Relaxed structures: Fm-3m CdF2(110) on P42/ncm AuBr(001)

5 cells of CdF2(110) on 6 of AuBr(001), with [1-11] along [120]; the film is strained by +4.4% and −1.6% in the plane and −0.7% along its normal. The learned potential PET-MAD placed the film on the substrate, for up to three pairs of terminations. DFT then relaxed up to 6 Å on each side of the interface, with the rest of the substrate held and the rest of the film rigid, and the same atoms of each slab alone.

The interface (36 Au, 36 Br, 50 Cd and 100 F atoms), relaxed in r2SCAN+rVV10:
222
Lattice="4.1836 8.3673 0 -8.3673 8.3673 0 0 0 50.4" pbc="T T F"
Br 0.002 2.089 7.091
Br -4.181 6.273 7.091
Br 0.002 6.273 7.091
Br -4.181 10.457 7.091
Br 0.002 10.457 7.091
Br -4.182 14.64 7.091
Au -1.042 3.131 9.086
Au -3.136 5.225 9.083
Au 1.048 5.225 9.083
Au -5.226 7.314 9.086
Au -1.042 7.315 9.086
Au 3.141 7.315 9.086
Au -7.319 9.409 9.083
Au -3.136 9.409 9.083
Au 1.048 9.409 9.083
Au -5.226 11.498 9.086
Au -1.042 11.498 9.086
Au -3.136 13.592 9.083
Br -2.089 4.176 11.07
Br -6.273 8.36 11.07
Br -2.089 8.36 11.07
Br 2.095 8.36 11.07
Br -6.273 12.544 11.07
Br -2.089 12.544 11.07
Br 0 2.092 13.372
Br -4.184 6.276 13.372
Br 0 6.276 13.372
Br -4.184 10.459 13.372
Br 0 10.459 13.372
Br -4.184 14.643 13.372
Au -1.046 1.046 15.358
Au -3.138 3.138 15.358
Au 1.046 3.138 15.358
Au -5.23 5.23 15.358
Au -1.046 5.23 15.358
Au -7.321 7.321 15.358
Au -3.138 7.321 15.358
Au 1.046 7.321 15.358
Au -5.23 9.413 15.358
Au -1.046 9.413 15.358
Au -3.138 11.505 15.358
Au -5.23 13.597 15.358
Br -2.092 4.184 17.344
Br 2.092 4.184 17.344
Br -6.276 8.367 17.344
Br -2.092 8.367 17.344
Br 2.092 8.367 17.344
Br -2.092 12.551 17.344
Br -0.005 2.088 19.635
Br -4.191 6.279 19.642
Br 0 10.448 19.631
Br -4.189 14.63 19.645
Br -0.003 6.267 19.718
Br -4.183 10.444 19.681
Au -1.072 3.126 21.615
Au -3.147 5.227 21.622
Au -5.246 7.333 21.619
Au 3.129 7.305 21.628
Au -7.335 9.413 21.627
Au 1.055 9.402 21.614
Au -1.05 11.48 21.62
Au -3.139 13.557 21.613
Au 1.047 5.189 21.687
Au -1.057 7.336 21.69
Au -3.141 9.402 21.676
Au -5.238 11.481 21.669
Br -2.065 4.234 23.612
Br -6.386 8.281 23.616
Br 2.039 8.293 23.616
Br -2.02 12.587 23.61
Br -2.144 8.339 23.674
Br -6.241 12.536 23.666
F 0.218 1.476 26.244
F -0.301 10.875 26.237
F -4.806 11.538 26.247
F 2.206 5.857 26.263
F -2.289 6.494 26.255
F 1.003 8.187 26.349
F -3.639 9.183 26.252
F -1.083 4.163 26.353
F -7.006 7.48 26.351
Cd -5.896 9.522 26.435
Cd -2.552 11.197 26.435
F -1.442 13.23 26.366
Cd -3.385 4.496 26.471
Cd -0.042 6.176 26.495
Cd 3.307 7.851 26.469
Cd -0.446 2.816 28.112
Cd -2.973 7.854 28.097
Cd 0.365 9.532 28.111
Cd -5.476 12.865 28.099
Cd -2.134 14.544 28.137
F -2.764 3.212 28.214
F 0.628 4.901 28.235
F -3.996 5.794 28.229
F -0.711 7.448 28.238
F -5.247 8.261 28.207
F 2.68 9.134 28.209
F -1.913 9.924 28.192
F -6.529 10.796 28.194
F -3.205 12.455 28.209
F -4.451 14.925 28.23
F -1.085 4.07 30.046
F 0.999 8.278 30.046
F -3.59 9.103 30.05
F -1.508 13.289 30.049
F 0.179 1.572 30.056
Cd -3.382 4.503 30.095
F 2.26 5.76 30.074
Cd -0.041 6.173 30.102
F -2.341 6.591 30.073
F -6.942 7.429 30.051
Cd 3.299 7.848 30.095
Cd -5.893 9.522 30.089
F -0.258 10.78 30.057
Cd -2.555 11.194 30.089
F -4.858 11.612 30.051
Cd -0.46 2.827 31.938
F -2.761 3.246 31.938
F 0.586 4.919 31.938
F -4.016 5.756 31.938
F -0.669 7.429 31.938
Cd -2.97 7.848 31.938
F -5.271 8.266 31.938
F 2.678 9.103 31.938
Cd 0.377 9.521 31.938
F -1.924 9.94 31.938
F -6.526 10.776 31.938
F -3.179 12.45 31.938
Cd -5.481 12.868 31.938
Cd -2.134 14.542 31.938
F -4.435 14.96 31.938
F 0.168 1.572 33.826
F -1.088 4.082 33.826
Cd -3.389 4.501 33.826
F 2.259 5.756 33.826
Cd -0.042 6.174 33.826
F -2.343 6.593 33.826
F -6.945 7.429 33.826
Cd 3.305 7.848 33.826
F 1.004 8.266 33.826
F -3.598 9.103 33.826
Cd -5.899 9.521 33.826
F -0.251 10.776 33.826
Cd -2.552 11.195 33.826
F -4.853 11.613 33.826
F -1.506 13.286 33.826
Cd -0.46 2.827 35.714
F -2.761 3.246 35.714
F 0.586 4.919 35.714
F -4.016 5.756 35.714
F -0.669 7.429 35.714
Cd -2.97 7.848 35.714
F -5.271 8.266 35.714
F 2.678 9.103 35.714
Cd 0.377 9.521 35.714
F -1.924 9.94 35.714
F -6.526 10.776 35.714
F -3.179 12.45 35.714
Cd -5.481 12.868 35.714
Cd -2.134 14.542 35.714
F -4.435 14.96 35.714
F 0.168 1.572 37.601
F -1.088 4.082 37.601
Cd -3.389 4.501 37.601
F 2.259 5.756 37.601
Cd -0.042 6.174 37.601
F -2.343 6.593 37.601
F -6.945 7.429 37.601
Cd 3.305 7.848 37.601
F 1.004 8.266 37.601
F -3.598 9.103 37.601
Cd -5.899 9.521 37.601
F -0.251 10.776 37.601
Cd -2.552 11.195 37.601
F -4.853 11.613 37.601
F -1.506 13.286 37.601
Cd -0.459 2.828 39.446
Cd -2.969 7.848 39.446
Cd 0.377 9.521 39.446
Cd -5.48 12.868 39.446
Cd -2.133 14.542 39.446
F -2.761 3.248 39.481
F 0.586 4.922 39.481
F -4.016 5.756 39.481
F -0.669 7.43 39.481
F -5.271 8.269 39.481
F 2.678 9.103 39.481
F -1.924 9.942 39.481
F -6.526 10.777 39.481
F -3.179 12.45 39.481
F -4.434 14.963 39.481
F 0.184 1.542 41.319
F -1.1 4.109 41.318
F 2.247 5.783 41.318
F -2.326 6.562 41.319
F -6.957 7.456 41.318
F 1.021 8.236 41.319
F -3.61 9.13 41.318
F -0.263 10.803 41.318
F -4.836 11.582 41.319
F -1.49 13.256 41.319
Cd -3.386 4.499 41.472
Cd -0.039 6.173 41.472
Cd 3.308 7.846 41.472
Cd -5.896 9.519 41.472
Cd -2.549 11.193 41.472
Cd -0.457 2.826 43.068
Cd -2.967 7.846 43.068
Cd 0.379 9.52 43.068
Cd -5.478 12.867 43.068
Cd -2.131 14.54 43.068
F -2.714 3.16 43.28
F 0.633 4.833 43.28
F -4.061 5.842 43.275
F -0.714 7.516 43.275
F -5.224 8.18 43.28
F 2.633 9.189 43.275
F -1.877 9.854 43.28
F -6.571 10.863 43.275
F -3.224 12.536 43.275
F -4.387 14.874 43.28

The strained slab of Fm-3m CdF2(110) alone (50 Cd and 100 F atoms), relaxed in r2SCAN+rVV10:
150
Lattice="4.1836 8.3673 0 -8.3673 8.3673 0 0 0 30.24" pbc="T T F"
F 0.213 1.481 6.627
F -1.132 4.169 6.626
F 2.215 5.843 6.627
F -2.298 6.502 6.627
F -6.989 7.516 6.627
F 1.049 8.175 6.626
F -3.642 9.19 6.628
F -0.296 10.863 6.627
F -4.808 11.522 6.627
F -1.461 13.196 6.627
Cd -3.388 4.498 6.829
Cd -0.041 6.171 6.829
Cd 3.306 7.845 6.83
Cd -5.898 9.519 6.83
Cd -2.551 11.192 6.83
Cd -0.46 2.826 8.441
Cd -2.97 7.846 8.441
Cd 0.377 9.519 8.441
Cd -5.48 12.867 8.441
Cd -2.133 14.54 8.441
F -2.748 3.215 8.57
F 0.6 4.889 8.57
F -4.029 5.781 8.569
F -0.682 7.454 8.569
F -5.257 8.236 8.57
F 2.665 9.129 8.57
F -1.911 9.909 8.57
F -6.538 10.802 8.57
F -3.192 12.475 8.57
F -4.42 14.93 8.57
F 0.165 1.574 10.403
F -1.088 4.082 10.404
Cd -3.389 4.5 10.446
F 2.259 5.756 10.404
Cd -0.043 6.174 10.446
F -2.345 6.594 10.404
F -6.946 7.429 10.404
Cd 3.304 7.848 10.446
F 1.001 8.268 10.404
F -3.599 9.103 10.404
Cd -5.9 9.52 10.446
F -0.251 10.776 10.404
Cd -2.553 11.194 10.446
F -4.856 11.614 10.404
F -1.508 13.288 10.404
Cd -0.462 2.827 12.289
F -2.763 3.245 12.289
F 0.584 4.919 12.289
F -4.018 5.755 12.289
F -0.671 7.429 12.289
Cd -2.972 7.847 12.289
F -5.273 8.266 12.289
F 2.676 9.102 12.289
Cd 0.375 9.521 12.289
F -1.926 9.939 12.289
F -6.528 10.776 12.289
F -3.182 12.449 12.289
Cd -5.482 12.868 12.289
Cd -2.135 14.541 12.289
F -4.437 14.959 12.289
F 0.165 1.572 14.177
F -1.09 4.082 14.177
Cd -3.391 4.5 14.177
F 2.257 5.755 14.177
Cd -0.044 6.174 14.177
F -2.345 6.592 14.177
F -6.947 7.429 14.177
Cd 3.303 7.847 14.177
F 1.002 8.266 14.177
F -3.6 9.102 14.177
Cd -5.901 9.521 14.177
F -0.253 10.776 14.177
Cd -2.554 11.194 14.177
F -4.855 11.613 14.177
F -1.508 13.286 14.177
Cd -0.462 2.827 16.064
F -2.763 3.245 16.064
F 0.584 4.919 16.064
F -4.018 5.755 16.064
F -0.671 7.429 16.064
Cd -2.972 7.847 16.064
F -5.273 8.266 16.064
F 2.676 9.102 16.064
Cd 0.375 9.521 16.064
F -1.926 9.939 16.064
F -6.528 10.776 16.064
F -3.182 12.449 16.064
Cd -5.482 12.868 16.064
Cd -2.135 14.541 16.064
F -4.437 14.959 16.064
F 0.165 1.572 17.952
F -1.09 4.082 17.952
Cd -3.391 4.5 17.952
F 2.257 5.755 17.952
Cd -0.044 6.174 17.952
F -2.345 6.592 17.952
F -6.947 7.429 17.952
Cd 3.303 7.847 17.952
F 1.002 8.266 17.952
F -3.6 9.102 17.952
Cd -5.901 9.521 17.952
F -0.253 10.776 17.952
Cd -2.554 11.194 17.952
F -4.855 11.613 17.952
F -1.508 13.286 17.952
Cd -0.461 2.827 19.796
F -2.763 3.248 19.832
F 0.584 4.922 19.832
F -4.018 5.756 19.832
F -0.671 7.429 19.832
Cd -2.971 7.848 19.796
F -5.273 8.268 19.832
F 2.676 9.103 19.832
Cd 0.376 9.521 19.796
F -1.926 9.942 19.832
F -6.528 10.776 19.832
F -3.181 12.45 19.832
Cd -5.482 12.868 19.796
Cd -2.135 14.541 19.796
F -4.436 14.962 19.832
F 0.182 1.541 21.67
F -1.102 4.109 21.668
F 2.245 5.782 21.668
F -2.328 6.562 21.67
F -6.959 7.456 21.668
F 1.019 8.235 21.67
F -3.612 9.129 21.668
F -0.265 10.803 21.668
F -4.838 11.582 21.67
F -1.492 13.256 21.67
Cd -3.388 4.499 21.823
Cd -0.041 6.172 21.823
Cd 3.306 7.846 21.823
Cd -5.898 9.519 21.823
Cd -2.551 11.193 21.823
Cd -0.459 2.825 23.419
Cd -2.969 7.846 23.419
Cd 0.378 9.519 23.419
Cd -5.48 12.866 23.419
Cd -2.133 14.54 23.419
F -2.716 3.159 23.631
F 0.631 4.833 23.631
F -4.063 5.842 23.625
F -0.716 7.515 23.625
F -5.226 8.18 23.631
F 2.631 9.189 23.625
F -1.879 9.853 23.631
F -6.573 10.862 23.625
F -3.226 12.536 23.625
F -4.389 14.874 23.631
